Relaxed point defects in CuCNS (P63mc)

Each is one defect in a periodic cell, named by the atoms that it adds and removes. Nearby atoms may have rearranged, and its site needn't be the most stable one. Unless it was free, the lattice is the bulk crystal's, which may come from another functional.

One S vacancy (C14Cu14N14S13, charge -2), loosely relaxed in r2SCAN:
55
Lattice="1.8945 9.8439 0 -7.5778 6.5626 0 -1.8945 3.2813 10.9145" pbc="T T T"
Cu -3.8 8.742 0.031
Cu -1.921 5.431 0.084
Cu -1.928 11.986 0.078
Cu -0.1 2.168 0.306
N -5.667 12.168 1.715
N 0.096 8.515 1.756
N -5.818 5.387 1.873
N -3.714 8.795 1.91
N -1.903 5.441 1.968
N -2.055 11.958 1.956
N -0.379 2.072 2.177
C 0.012 8.552 2.927
C -5.702 12.148 2.889
C -3.891 15.307 3.044
C -1.934 5.376 3.14
C -3.7 8.729 3.082
C -2.121 11.99 3.128
C -0.607 1.947 3.327
S -5.814 12.151 4.53
S -0.071 8.71 4.559
S -3.682 8.617 4.715
S -3.853 15.462 4.679
S -1.923 5.271 4.775
S -2.177 11.993 4.759
Cu -8.169 8.46 5.223
Cu -5.716 14.298 5.367
Cu -3.957 4.345 5.465
Cu -1.777 7.47 5.476
Cu -4.288 10.726 5.486
Cu -5.775 8.431 5.776
Cu -6.954 10.477 5.876
N 0.477 11.256 6.92
N -3.974 10.886 7.348
N -5.704 14.234 7.257
N -5.395 7.534 7.434
N -1.856 7.565 7.375
N -2.013 14.215 7.371
N -7.502 11.272 7.522
C 0.232 11.092 8.064
C -5.683 14.204 8.428
C -1.896 7.568 8.547
C -3.9 10.88 8.518
C -1.969 14.212 8.543
C -5.499 7.532 8.607
C -7.604 11.191 8.693
S -7.519 17.518 9.729
S -5.686 14.184 10.084
S -5.695 7.612 10.25
S -1.91 7.614 10.207
S -3.812 10.889 10.169
S -1.923 14.174 10.2
S -7.658 10.963 10.334
Cu -7.553 15.407 10.735
Cu -1.791 11.908 10.78
Cu -7.664 8.672 10.896

One S vacancy (C14Cu14N14S13, charge -1, atomic moments summing to 0.6 μB), relaxed in r2SCAN:
55
Lattice="1.8945 9.8439 0 -7.5778 6.5626 0 -1.8945 3.2813 10.9145" pbc="T T T"
Cu -3.799 8.736 0.012
Cu -1.906 5.453 0.078
Cu -1.924 11.995 0.06
Cu -0.077 2.175 0.295
N 0.101 8.541 1.775
N -5.685 12.136 1.776
N -5.832 5.396 1.889
N -3.753 8.783 1.897
N -2.017 12.009 1.941
N -1.894 5.443 1.959
N -0.276 2.085 2.188
C 0.016 8.572 2.944
C -5.708 12.066 2.947
C -1.913 5.394 3.131
C -3.767 8.75 3.068
C -2.05 12.04 3.113
C -3.911 15.311 3.059
C -0.522 1.951 3.33
S -0.062 8.709 4.583
S -5.756 12.038 4.602
S -3.769 8.688 4.716
S -3.894 15.442 4.703
S -1.901 5.308 4.772
S -2.029 12.045 4.753
Cu -8.349 8.354 5.19
Cu -5.753 14.227 5.399
Cu -3.952 4.402 5.495
Cu -1.843 7.523 5.47
Cu -3.95 10.879 5.45
Cu -5.844 8.314 5.621
Cu -7.054 10.472 5.696
N 0.497 11.247 6.962
N -3.913 10.9 7.339
N -5.73 14.187 7.287
N -1.893 7.583 7.376
N -5.632 7.703 7.41
N -1.984 14.264 7.392
N -7.494 10.988 7.472
C -7.293 17.667 8.113
C -1.908 7.576 8.549
C -3.87 10.89 8.509
C -5.699 14.184 8.458
C -5.651 7.663 8.583
C -7.58 10.992 8.644
C -1.939 14.245 8.564
S -7.531 17.505 9.759
S -5.678 14.193 10.114
S -5.691 7.636 10.237
S -1.906 7.619 10.21
S -3.803 10.898 10.164
S -1.909 14.187 10.221
S -7.638 10.941 10.3
Cu -1.82 11.929 10.798
Cu -7.559 15.373 10.803
Cu -7.666 8.669 10.913

One Cu vacancy (C14Cu13N14S14, charge -1), loosely relaxed in r2SCAN:
55
Lattice="1.8945 9.8439 0 -7.5778 6.5626 0 -1.8945 3.2813 10.9145" pbc="T T T"
Cu -1.862 5.444 -0.001
N -5.665 5.452 1.878
N -1.904 5.489 1.889
N -7.576 8.717 1.906
N -0.001 8.728 1.88
N -3.77 8.775 1.877
N -1.907 12.014 1.877
N -5.663 12.051 1.878
C -5.676 5.462 3.048
C -3.789 8.764 3.047
C -5.671 12.045 3.048
C -1.904 12.009 3.047
C -1.906 5.477 3.059
C -7.579 8.727 3.076
C 0.003 8.735 3.051
S -1.908 5.469 4.719
S -0.001 8.743 4.707
S -7.584 8.751 4.749
S -3.795 8.752 4.703
S -5.693 12.04 4.704
S -1.903 12.009 4.703
S -3.783 15.313 4.704
Cu -3.796 4.351 5.46
Cu -5.69 7.674 5.463
Cu -1.904 7.669 5.459
Cu -7.591 10.936 5.461
Cu -3.811 10.938 5.456
Cu 0.013 10.942 5.461
Cu -5.666 14.238 5.454
N -1.905 7.728 7.344
N -7.529 10.948 7.35
N -3.803 10.938 7.343
N -5.688 14.23 7.339
N -1.96 14.17 7.341
N -5.649 7.633 7.352
N -0.034 10.921 7.351
C -5.654 7.637 8.524
C -1.898 7.735 8.517
C -7.517 10.925 8.522
C -3.798 10.939 8.514
C -0.012 10.934 8.522
C -5.687 14.228 8.511
C -1.958 14.167 8.514
S -5.659 7.641 10.177
S -1.894 7.626 10.152
S -3.79 10.931 10.169
S -7.603 10.963 10.161
S -5.676 14.227 10.164
S -1.853 14.226 10.153
S -7.572 17.503 10.173
Cu -7.545 8.794 10.902
Cu -5.722 12.021 10.905
Cu -1.91 12.069 10.909
Cu -7.616 15.29 10.906
Cu -3.743 15.271 10.905

One interstitial N atom (C14Cu14N15S14, charge +1), loosely relaxed in r2SCAN:
57
Lattice="1.8945 9.8439 0 -7.5778 6.5626 0 -1.8945 3.2813 10.9145" pbc="T T T"
Cu -0.265 2.301 0.008
Cu -3.729 8.418 0.073
Cu 0.13 8.715 0.08
Cu -2.1 11.907 0.08
Cu -5.279 5.481 0.292
N -0.093 2.252 1.887
N -1.94 5.441 1.863
N -3.691 8.739 1.939
N -5.621 12.041 1.867
N 0.106 8.754 1.963
N -1.999 11.994 1.962
N -5.556 5.19 2.119
C -1.973 5.492 3.03
C -5.607 12.074 3.034
C -7.623 8.82 3.056
C -3.761 8.773 3.106
C 0.059 8.78 3.131
C -1.943 12.033 3.13
C -3.72 15.176 3.279
S -1.944 5.546 4.677
S -7.597 8.838 4.711
S -5.611 12.115 4.686
S -3.816 8.815 4.759
S 0.006 8.806 4.786
S -1.879 12.071 4.785
S -3.777 15.366 4.915
Cu -7.525 11.059 5.258
Cu -1.917 7.72 5.448
Cu -5.725 7.777 5.525
Cu -3.779 10.995 5.531
Cu 0.014 10.987 5.544
Cu -5.693 14.265 5.535
Cu -3.74 4.406 5.557
N -7.686 11.359 7.082
N -1.921 7.684 7.331
N -3.747 4.374 7.441
N -5.76 7.727 7.409
N -3.793 10.963 7.411
N 0.079 11.006 7.427
N -5.716 14.157 7.41
C -7.945 11.49 8.214
C -1.903 7.679 8.501
C -5.723 7.646 8.574
C -3.714 10.924 8.578
C 0.104 10.975 8.598
C -5.717 14.084 8.576
C -1.961 14.203 8.608
S -8.33 10.835 9.772
S -5.616 7.498 10.223
S -1.848 7.681 10.159
S -3.606 10.848 10.228
S -5.76 13.962 10.226
S -2.086 14.166 10.261
S -7.435 17.484 10.251
N -6.998 10.504 10.494
Cu -3.762 8.655 10.9
Cu -7.524 15.284 10.906

One interstitial N atom (C14Cu14N15S14, charge -1), loosely relaxed in r2SCAN:
57
Lattice="1.8945 9.8439 0 -7.5778 6.5626 0 -1.8945 3.2813 10.9145" pbc="T T T"
Cu -1.849 5.545 0.023
Cu -3.857 8.756 0.001
Cu -1.9 11.957 0.011
N -0.661 2.528 1.52
N -5.694 5.509 1.889
N -1.774 5.588 1.9
N -3.812 8.756 1.883
N 0.02 8.807 1.865
N -1.942 11.844 1.886
N -5.668 11.986 1.869
C -7.625 8.709 2.469
C 0.078 8.782 3.034
C -5.637 11.989 3.039
C -5.657 5.507 3.06
C -1.786 5.513 3.068
C -3.805 8.729 3.053
C -1.886 11.881 3.053
N -6.917 8.245 3.404
S -1.77 5.42 4.72
S -3.734 8.703 4.703
S 0.111 8.745 4.683
S -1.808 11.939 4.701
S -5.627 11.998 4.694
S -3.692 15.288 4.709
S -7.361 8.607 5.022
Cu -3.684 4.32 5.349
Cu -1.8 7.652 5.354
Cu -3.751 10.896 5.446
Cu -5.583 14.188 5.439
Cu -7.428 10.763 5.505
Cu 0.162 10.951 5.535
Cu -5.514 7.566 5.741
N -1.809 7.797 7.229
N -1.934 14.077 7.218
N -3.8 10.928 7.33
N -5.647 14.203 7.32
N -0.128 10.849 7.392
N -7.515 11.082 7.359
N -5.276 7.429 7.579
C -1.853 7.831 8.397
C -1.991 14.106 8.386
C -7.563 11.028 8.528
C -3.821 10.95 8.5
C -5.684 14.215 8.49
C -0.076 10.899 8.561
C -5.456 7.53 8.732
S -1.914 7.751 10.048
S -1.957 14.198 10.035
S -5.712 14.225 10.148
S -7.645 10.973 10.181
S -3.836 10.979 10.158
S -7.596 17.521 10.213
S -5.668 7.653 10.364
Cu -1.969 5.53 10.628
Cu -7.621 8.794 10.913
Cu -1.939 12.071 10.907
Cu -7.601 15.309 10.904

One interstitial N atom (C14Cu14N15S14, charge -3), loosely relaxed in r2SCAN:
57
Lattice="1.8945 9.8439 0 -7.5778 6.5626 0 -1.8945 3.2813 10.9145" pbc="T T T"
Cu -5.665 5.442 0.029
Cu -1.822 12.003 0.01
Cu -1.91 5.466 0.076
Cu -3.892 8.695 0.074
Cu -5.653 12.064 0.081
Cu -0.111 2.286 0.154
N 0.248 9.008 1.529
N -5.404 5.228 1.888
N -1.974 5.593 1.946
N -3.82 8.685 1.949
N -1.866 11.962 1.893
N -0.108 2.827 1.991
C 1.052 9.719 2.048
N -5.621 12.091 1.963
N -7.555 7.091 2.679
C -7.643 8.477 2.838
C -5.527 5.304 3.052
C -1.947 5.508 3.114
C -3.853 8.684 3.122
C -5.681 12.03 3.132
C -1.932 11.955 3.063
S -0.151 8.619 4.551
S -7.643 8.731 4.69
S -1.946 11.932 4.703
S -3.824 15.227 4.677
S -1.944 5.436 4.755
S -3.881 8.649 4.76
S -5.742 12.003 4.772
Cu -3.85 4.288 5.366
Cu -3.848 10.868 5.435
Cu -5.9 7.593 5.457
Cu 0.382 10.506 5.531
Cu -7.625 10.813 5.519
Cu -1.789 7.74 5.626
Cu -6.12 14.362 5.71
N -3.796 4.381 7.247
N -5.657 7.518 7.33
N -3.901 10.853 7.318
N 0.084 10.887 7.334
N -2.146 7.608 7.443
N -7.633 10.963 7.415
N -5.559 14.127 7.451
C -1.897 14.299 8.417
C -5.636 7.563 8.502
C -3.914 10.876 8.489
C 0.104 10.882 8.508
C -2.026 7.708 8.608
C -7.638 10.944 8.59
C -5.596 14.142 8.625
S -3.88 10.926 10.142
S -1.853 14.247 10.067
S -5.655 7.626 10.155
S -7.534 17.49 10.158
S -1.887 7.74 10.251
S -7.693 10.94 10.253
S -5.667 14.187 10.274
Cu -1.991 11.927 10.62

One interstitial N atom (C14Cu14N15S14, charge -2, atomic moments summing to 0.9 μB), loosely relaxed in r2SCAN:
57
Lattice="1.8945 9.8439 0 -7.5778 6.5626 0 -1.8945 3.2813 10.9145" pbc="T T T"
Cu -3.862 8.751 0.005
Cu -1.844 12.013 0.013
Cu -5.676 12.054 0.011
Cu -0.031 2.267 0.141
Cu -5.66 5.453 0.058
Cu -1.913 5.473 0.069
N 0.101 8.867 1.723
N -5.449 5.269 1.923
N -1.979 5.557 1.934
N -3.828 8.721 1.893
N -1.887 11.988 1.9
N -5.633 12.083 1.897
N -0.045 2.778 1.982
C 0.9 9.644 2.168
N -5.793 16.898 2.715
C -7.678 8.443 2.839
C -5.559 5.314 3.088
C -1.967 5.493 3.102
C -3.858 8.702 3.063
C -5.681 12.038 3.065
C -1.932 11.972 3.071
S -1.956 5.42 4.746
S -3.899 8.672 4.71
S -7.636 8.781 4.69
S -1.938 11.928 4.714
S -5.733 12.003 4.709
S -3.805 15.225 4.729
S -0.129 8.602 4.844
Cu -3.817 4.258 5.449
Cu -3.851 10.877 5.434
Cu -5.879 7.626 5.455
Cu -1.958 7.646 5.531
Cu 0.42 10.55 5.533
Cu -7.612 10.857 5.465
Cu -5.845 14.288 5.523
N -5.663 7.552 7.335
N -3.889 10.862 7.317
N -1.89 14.183 7.329
N -2.143 7.595 7.404
N -7.617 10.984 7.369
N 0.173 10.951 7.361
N -5.53 14.127 7.383
C -5.649 7.588 8.506
C -3.892 10.885 8.488
C -7.623 10.955 8.543
C -1.882 14.24 8.499
C -7.444 17.511 8.532
C -2.027 7.697 8.566
C -5.59 14.167 8.553
S -3.868 10.926 10.143
S -5.663 7.637 10.161
S -1.903 7.734 10.212
S -7.656 10.942 10.208
S -5.67 14.228 10.205
S -1.854 14.236 10.152
S -7.551 17.522 10.18
Cu -1.982 11.94 10.745

One interstitial S atom (C14Cu14N14S15, charge -2), loosely relaxed in r2SCAN:
57
Lattice="1.8945 9.8439 0 -7.5778 6.5626 0 -1.8945 3.2813 10.9145" pbc="T T T"
Cu -1.884 5.396 0.002
Cu -5.585 5.469 0.017
Cu 0.163 2.296 0.115
Cu -1.775 11.956 0.067
Cu -0.03 8.479 0.166
N -5.39 5.364 1.896
N -1.968 5.351 1.886
N -3.82 8.769 1.876
N -1.896 12.031 1.947
N -5.568 12.102 1.877
N -0.419 8.17 2.024
N -7.297 9.376 1.97
S 1.208 10.226 2.21
C -7.663 8.569 2.837
C 0.108 8.905 2.874
C -3.828 8.765 3.046
C -5.635 12.092 3.045
C -5.504 5.395 3.062
C -1.956 5.397 3.055
C -1.924 12.043 3.119
S -7.64 8.785 4.638
S -1.925 5.479 4.706
S -3.84 8.734 4.696
S -0.042 8.812 4.673
S -5.716 12.079 4.694
S -3.778 15.306 4.702
S -1.914 12.025 4.767
Cu -5.849 7.704 5.433
Cu -1.845 7.727 5.412
Cu -7.599 10.877 5.441
Cu -3.843 10.932 5.438
Cu -5.783 14.332 5.443
Cu -3.796 4.378 5.529
Cu 0.199 10.852 5.541
N -5.661 7.607 7.309
N -1.921 7.659 7.303
N -3.866 10.9 7.327
N -7.572 10.968 7.336
N -5.634 14.232 7.329
N 0.015 10.977 7.406
N -1.92 14.242 7.417
C -5.646 7.581 8.481
C -1.889 7.716 8.475
C -7.56 10.944 8.509
C -3.867 10.88 8.499
C -5.62 14.222 8.502
C 0.028 10.986 8.579
C -1.89 14.222 8.591
S -5.642 7.57 10.133
S -1.839 7.712 10.128
S -7.568 10.931 10.169
S -3.826 10.882 10.151
S -5.617 14.218 10.157
S -1.779 14.151 10.244
S -7.531 17.545 10.237
Cu -5.687 12.038 10.908
Cu -7.515 15.333 10.904

One interstitial S atom (C14Cu14N14S15, charge -1, atomic moments summing to 0.8 μB), loosely relaxed in r2SCAN:
57
Lattice="1.8945 9.8439 0 -7.5778 6.5626 0 -1.8945 3.2813 10.9145" pbc="T T T"
Cu -5.576 5.461 0.013
Cu 0.158 2.357 0.09
Cu -1.796 11.961 0.068
Cu -0.056 8.481 0.151
N -5.417 5.372 1.894
N -1.933 5.372 1.881
N -3.806 8.767 1.875
N -1.902 12.042 1.948
N -5.607 12.065 1.875
N -0.333 8.209 2.021
N -7.295 9.281 1.965
S 1.149 10.256 2.195
C -7.661 8.549 2.899
C 0.132 8.914 2.934
C -3.815 8.761 3.045
C -5.659 12.063 3.044
C -5.514 5.393 3.061
C -1.93 5.406 3.051
C -1.921 12.05 3.119
S -1.907 5.476 4.703
S -7.618 8.747 4.66
S -3.828 8.736 4.696
S -0.016 8.807 4.69
S -5.716 12.064 4.696
S -3.761 15.288 4.707
S -1.907 12.02 4.771
Cu -5.79 7.659 5.434
Cu -1.842 7.719 5.384
Cu -7.599 10.861 5.444
Cu -3.836 10.932 5.442
Cu -5.737 14.31 5.441
Cu -3.766 4.364 5.524
Cu 0.095 10.907 5.538
N -5.673 7.613 7.316
N -1.907 7.67 7.274
N -7.594 10.95 7.337
N -3.847 10.907 7.326
N -5.651 14.239 7.33
N -0.027 10.993 7.417
N -1.901 14.241 7.412
C -1.879 7.717 8.445
C -5.651 7.589 8.487
C -7.585 10.938 8.51
C -3.847 10.889 8.498
C -5.633 14.228 8.502
C -0.005 10.994 8.589
C -1.882 14.231 8.585
S -5.645 7.569 10.141
S -1.849 7.749 10.099
S -3.848 10.882 10.149
S -7.567 10.926 10.17
S -5.621 14.22 10.159
S -1.788 14.167 10.243
S -7.527 17.543 10.246
Cu -3.795 8.686 10.911
Cu -5.694 12.046 10.908
Cu -7.512 15.332 10.901

One interstitial Cu atom (C14Cu15N14S14, charge +1), loosely relaxed in r2SCAN:
57
Lattice="1.8945 9.8439 0 -7.5778 6.5626 0 -1.8945 3.2813 10.9145" pbc="T T T"
Cu -1.88 5.46 0.013
Cu -5.68 11.98 0.021
Cu -1.915 12.062 0.006
Cu -3.751 8.775 0.055
Cu -5.678 16.402 1.383
N -1.882 5.478 1.897
N -5.87 5.595 1.922
N -7.565 8.523 1.914
N -3.791 8.746 1.937
N 0.201 8.874 1.924
N -5.673 12.037 1.905
N -1.884 12.032 1.889
C -5.753 5.523 3.101
C -1.894 5.476 3.067
C -7.573 8.671 3.091
C -3.801 8.747 3.108
C 0.051 8.777 3.096
C -5.668 12.036 3.076
C -1.895 12.021 3.06
S -1.91 5.467 4.723
S -0.052 8.716 4.733
S -7.589 8.788 4.727
S -5.665 12.038 4.733
S -1.905 12.011 4.717
S -3.77 15.318 4.738
S -3.815 8.755 4.766
Cu -3.775 4.342 5.448
Cu -0.004 10.933 5.444
Cu -1.961 7.632 5.51
Cu -5.704 7.683 5.518
Cu -3.788 10.936 5.528
Cu -7.576 10.995 5.451
Cu -5.675 14.233 5.468
N -7.569 10.916 7.33
N 0.015 10.919 7.323
N -1.924 14.231 7.326
N -1.89 7.63 7.391
N -5.743 7.675 7.396
N -3.766 10.959 7.409
N -5.692 14.241 7.352
C -7.544 10.94 8.499
C 0.017 10.905 8.492
C -5.681 14.231 8.522
C -1.924 14.236 8.496
C -1.89 7.615 8.561
C -5.731 7.685 8.566
C -3.749 10.964 8.579
S -1.931 14.241 10.149
S -7.561 17.436 10.146
S -1.893 7.628 10.22
S -5.682 7.682 10.223
S -3.762 10.94 10.238
S -7.513 10.963 10.153
S -5.667 14.218 10.179
Cu -1.886 5.429 10.896
Cu -7.598 8.755 10.901
Cu -1.857 12.03 10.899

One interstitial C atom (C15Cu14N14S14, charge +2), loosely relaxed in r2SCAN:
57
Lattice="1.8945 9.8439 0 -7.5778 6.5626 0 -1.8945 3.2813 10.9145" pbc="T T T"
Cu -1.908 5.453 0.012
Cu -5.957 5.661 0.017
Cu -5.757 11.759 0.023
Cu -2.072 12.227 0.001
Cu 0.008 1.888 0.06
Cu -3.52 8.809 0.07
Cu 0.226 8.85 0.073
C 1.834 9.836 0.187
N -5.582 5.44 1.888
N -1.908 5.474 1.898
N -0.155 8.618 1.926
N -3.67 8.778 1.943
N -7.56 8.903 1.911
N -5.698 11.919 1.899
N -1.969 12.124 1.886
C -5.631 5.467 3.058
C -1.902 5.468 3.067
C -0.076 8.675 3.094
C -7.57 8.819 3.08
C -3.721 8.766 3.112
C -5.677 11.964 3.068
C -1.933 12.087 3.055
S -1.893 5.483 4.727
S -7.578 8.749 4.726
S -0.002 8.732 4.738
S -5.671 12.016 4.722
S -1.907 12.036 4.712
S -3.79 15.332 4.709
S -3.773 8.756 4.766
Cu -3.764 4.369 5.448
Cu -0.013 10.96 5.436
Cu -5.658 14.211 5.448
Cu -5.677 7.673 5.463
Cu -1.887 7.659 5.517
Cu -7.596 10.942 5.451
Cu -3.784 10.936 5.504
N 0.009 10.878 7.312
N -7.513 10.967 7.325
N -5.672 14.208 7.332
N -1.968 14.27 7.322
N -1.905 7.583 7.393
N -5.745 7.714 7.353
N -3.711 10.978 7.384
C -5.778 7.757 8.522
C 0.017 10.779 8.478
C -7.44 11.013 8.491
C -5.674 14.208 8.501
C -2.031 14.306 8.489
C -1.932 7.537 8.561
C -3.66 10.975 8.552
S -7.311 11.094 10.139
S -2.141 14.361 10.142
S -7.543 17.196 10.125
S -1.992 7.493 10.218
S -5.791 7.814 10.186
S -3.606 10.93 10.212
S -5.675 14.205 10.162

One interstitial C atom (C15Cu14N14S14, charge +1, atomic moments summing to 0.6 μB), loosely relaxed in r2SCAN:
57
Lattice="1.8945 9.8439 0 -7.5778 6.5626 0 -1.8945 3.2813 10.9145" pbc="T T T"
Cu 0.037 1.961 0.01
Cu -1.916 5.446 0.025
Cu 0.19 8.823 0.008
Cu -5.755 11.772 0.026
Cu -2.062 12.209 0.019
Cu -3.523 8.806 0.068
C 1.845 9.851 0.082
N -5.594 5.442 1.887
N -1.913 5.465 1.909
N -0.144 8.634 1.909
N -3.657 8.781 1.941
N -7.554 8.898 1.907
N -5.705 11.908 1.905
N -1.975 12.126 1.901
C -5.635 5.464 3.057
C -1.906 5.463 3.078
C -0.075 8.686 3.077
C -7.569 8.825 3.076
C -3.716 8.765 3.11
C -5.687 11.959 3.073
C -1.936 12.086 3.07
S -1.9 5.478 4.735
S 0.002 8.739 4.727
S -7.584 8.752 4.727
S -5.678 12.021 4.727
S -1.902 12.034 4.725
S -3.784 15.328 4.711
S -3.775 8.75 4.763
Cu -5.66 14.223 5.448
Cu -3.781 4.368 5.473
Cu -5.683 7.674 5.463
Cu -1.878 7.666 5.506
Cu -7.596 10.942 5.459
Cu -3.791 10.935 5.49
Cu -0.006 10.943 5.451
N -0.008 10.886 7.334
N -7.527 10.977 7.339
N -5.671 14.207 7.337
N -1.906 7.598 7.384
N -5.728 7.7 7.354
N -3.735 10.96 7.372
N -1.951 14.262 7.356
C -5.761 7.742 8.523
C -0.002 10.784 8.5
C -7.446 11.026 8.505
C -3.684 10.954 8.541
C -5.672 14.206 8.507
C -2.013 14.298 8.524
C -1.934 7.556 8.553
S -7.559 17.204 10.148
S -1.989 7.518 10.208
S -5.782 7.792 10.184
S -3.628 10.914 10.198
S -7.313 11.102 10.153
S -5.675 14.205 10.165
S -2.114 14.351 10.178
Cu -7.79 8.925 10.901

N in place of one S atom (C14Cu14N15S13, charge -1), loosely relaxed in r2SCAN:
56
Lattice="1.8945 9.8439 0 -7.5778 6.5626 0 -1.8945 3.2813 10.9145" pbc="T T T"
Cu -5.683 5.464 0.014
Cu -1.885 5.453 0.002
Cu -3.804 8.741 0.001
Cu -0.006 8.737 0.005
Cu -1.879 12.044 0.003
Cu 0.003 2.179 0.087
N -5.68 5.44 1.9
N -1.915 5.47 1.895
N 0.008 8.715 1.893
N -3.774 8.753 1.889
N -5.658 12.062 1.887
N -1.905 12.064 1.89
N -7.549 8.764 1.964
C -5.693 5.45 3.072
C -1.906 5.459 3.067
C 0.005 8.732 3.065
C -7.569 8.76 3.149
C -3.792 8.752 3.06
C -5.666 12.033 3.059
C -1.894 12.056 3.062
N -7.577 8.759 4.428
S -1.863 5.438 4.717
S -3.845 8.726 4.709
S 0.007 8.79 4.713
S -5.705 11.979 4.707
S -1.845 12.024 4.711
S -3.819 15.34 4.72
Cu -1.903 7.666 5.449
Cu -3.747 10.932 5.446
Cu -3.809 4.374 5.46
Cu -6.162 7.983 5.52
Cu -7.682 10.38 5.528
Cu 0.489 11.243 5.519
Cu -5.694 14.163 5.451
N -5.793 7.73 7.315
N -1.906 7.665 7.343
N -7.616 10.809 7.334
N -3.773 10.939 7.336
N 0.094 11.001 7.313
N -5.701 14.197 7.34
N -1.912 14.233 7.354
C -5.728 7.691 8.484
C -1.896 7.662 8.515
C -7.593 10.878 8.504
C -3.78 10.935 8.507
C 0.04 10.965 8.484
C -5.686 14.209 8.511
C -1.899 14.224 8.526
S -5.672 7.657 10.14
S -7.582 17.495 10.14
S -1.884 7.644 10.172
S -7.585 10.939 10.162
S -3.785 10.929 10.163
S -5.673 14.223 10.167
S -1.88 14.216 10.182
Cu -7.583 15.316 10.913

N in place of one Cu atom (C14Cu13N15S14, charge -2), loosely relaxed in r2SCAN:
56
Lattice="1.8945 9.8439 0 -7.5778 6.5626 0 -1.8945 3.2813 10.9145" pbc="T T T"
Cu -0.037 8.906 0.072
N -7.298 8.945 1.334
N -1.841 5.468 1.786
N -3.88 8.765 1.798
N -5.557 5.615 1.875
N 0.108 9.284 1.881
N -5.679 11.91 1.875
N -1.9 12.063 1.876
N -7.728 8.324 2.205
C -5.613 5.518 3.042
C -1.854 5.453 2.958
C -3.878 8.751 2.97
C 0.481 9.733 2.95
C -5.695 11.931 3.048
C -1.93 12.029 3.049
C -0.612 1.116 3.228
S -1.852 5.47 4.603
S -3.862 8.706 4.621
S 0.067 8.834 4.67
S -5.76 11.954 4.691
S -1.927 11.984 4.694
S -3.757 15.237 4.682
S -7.75 8.423 4.787
Cu -1.831 7.818 5.26
Cu -7.693 10.628 5.262
Cu -3.697 4.345 5.353
Cu -3.833 10.892 5.442
Cu -5.737 14.3 5.442
Cu -5.764 7.598 5.458
Cu 0.029 10.657 5.867
N -3.768 4.421 7.235
N -1.923 7.719 7.16
N -7.522 10.73 7.155
N -5.581 7.607 7.339
N -3.804 10.914 7.332
N -5.579 14.118 7.32
N -0.253 11.017 7.638
C -1.892 7.798 8.33
C -7.493 10.81 8.325
C -1.915 14.306 8.408
C -5.624 7.651 8.509
C -3.769 10.973 8.502
C -5.616 14.192 8.49
C -0.134 11.025 8.804
S -1.878 7.758 9.974
S -7.576 10.989 9.957
S -1.87 14.316 10.047
S -5.673 14.269 10.138
S -5.665 7.69 10.159
S -3.743 11.034 10.153
S -7.573 17.571 10.439
Cu -3.735 8.795 10.815
Cu -5.734 12.024 10.82
Cu -7.51 8.9 10.903
Cu -7.614 15.288 10.904
Cu -3.749 15.304 10.904

N in place of one Cu atom (C14Cu13N15S14, charge -1, atomic moments summing to 0.8 μB), loosely relaxed in r2SCAN:
56
Lattice="1.8945 9.8439 0 -7.5778 6.5626 0 -1.8945 3.2813 10.9145" pbc="T T T"
Cu -0.071 8.936 0.153
N -7.258 8.9 1.292
N -1.83 5.466 1.79
N -3.874 8.772 1.79
N -5.566 5.575 1.876
N -5.695 11.927 1.87
N -1.889 12.042 1.884
N 0.158 9.186 1.956
N -7.697 8.282 2.152
C -5.615 5.485 3.045
C -1.864 5.463 2.961
C -3.872 8.76 2.962
C 0.529 9.718 3.019
C -5.711 11.952 3.041
C -1.91 12.022 3.057
C -0.577 1.11 3.201
S -1.866 5.492 4.616
S -3.856 8.715 4.617
S 0.072 8.919 4.621
S -7.725 8.446 4.742
S -5.777 11.96 4.692
S -1.945 12.016 4.709
S -3.772 15.222 4.691
Cu -1.777 7.858 5.242
Cu -7.707 10.65 5.254
Cu -3.708 4.377 5.436
Cu -3.845 10.889 5.446
Cu -5.801 14.264 5.424
Cu -5.751 7.6 5.451
Cu -0.076 10.85 5.788
N -1.842 7.791 7.132
N -7.528 10.691 7.146
N -3.765 4.364 7.314
N -5.581 7.601 7.332
N -3.791 10.943 7.337
N -5.689 14.169 7.307
N -0.279 10.986 7.615
C -1.849 7.828 8.304
C -7.488 10.779 8.314
C -5.615 7.639 8.502
C -3.743 10.995 8.505
C -5.676 14.223 8.477
C -1.907 14.224 8.485
C -0.153 10.998 8.778
S -1.871 7.734 9.944
S -7.561 10.959 9.948
S -5.67 14.263 10.131
S -1.881 14.294 10.124
S -5.651 7.698 10.155
S -3.734 11.017 10.166
S -7.575 17.548 10.412
Cu -3.7 8.778 10.815
Cu -5.747 12.017 10.814
Cu -7.507 8.886 10.9
Cu -7.624 15.264 10.899
Cu -3.769 15.334 10.906

N in place of one Cu atom (C14Cu13N15S14, charge +1, atomic moments summing to 2.4 μB), loosely relaxed in r2SCAN:
56
Lattice="1.8945 9.8439 0 -7.5778 6.5626 0 -1.8945 3.2813 10.9145" pbc="T T T"
N -0.118 2.29 1.058
N -1.835 5.464 1.821
N 0.028 8.804 1.831
N -1.847 11.956 1.811
N -5.702 5.516 1.87
N -3.843 8.774 1.862
N -5.685 12.017 1.865
N -7.584 8.744 2.224
C -5.717 5.516 3.039
C -1.861 5.459 2.99
C -3.849 8.762 3.031
C 0.029 8.788 3.001
C -5.684 12.022 3.035
C -1.864 11.963 2.98
C -7.375 8.519 3.416
S -1.918 5.466 4.643
S -1.895 12.02 4.631
S 0.012 8.74 4.654
S -3.811 8.754 4.683
S -5.662 12.017 4.689
S -3.819 15.336 4.691
S -7.594 8.764 4.993
Cu -3.829 4.372 5.345
Cu -1.893 7.665 5.351
Cu -3.751 10.931 5.445
Cu -7.598 11.034 5.445
Cu -5.68 14.213 5.443
Cu -5.635 7.644 5.53
Cu -0.082 10.902 5.465
N -1.882 7.769 7.224
N -1.983 14.132 7.213
N -7.55 10.977 7.328
N -3.788 10.951 7.325
N -5.704 14.215 7.323
N -5.62 7.618 7.408
N -0.055 10.911 7.358
C -1.865 7.818 8.393
C -2 14.116 8.383
C -7.518 10.929 8.498
C -0.011 10.934 8.526
C -3.796 10.956 8.494
C -5.701 14.217 8.493
C -5.642 7.632 8.576
S -1.866 7.726 10.031
S -1.901 14.181 10.019
S -7.573 10.925 10.136
S -5.682 14.229 10.149
S -5.652 7.639 10.231
S -3.811 10.957 10.153
S -7.549 17.515 10.184
Cu -3.72 8.763 10.828
Cu -1.917 12.066 10.847
Cu -3.734 15.251 10.826
Cu -7.557 8.779 10.893
Cu -5.738 12.036 10.882
Cu -7.598 15.307 10.889
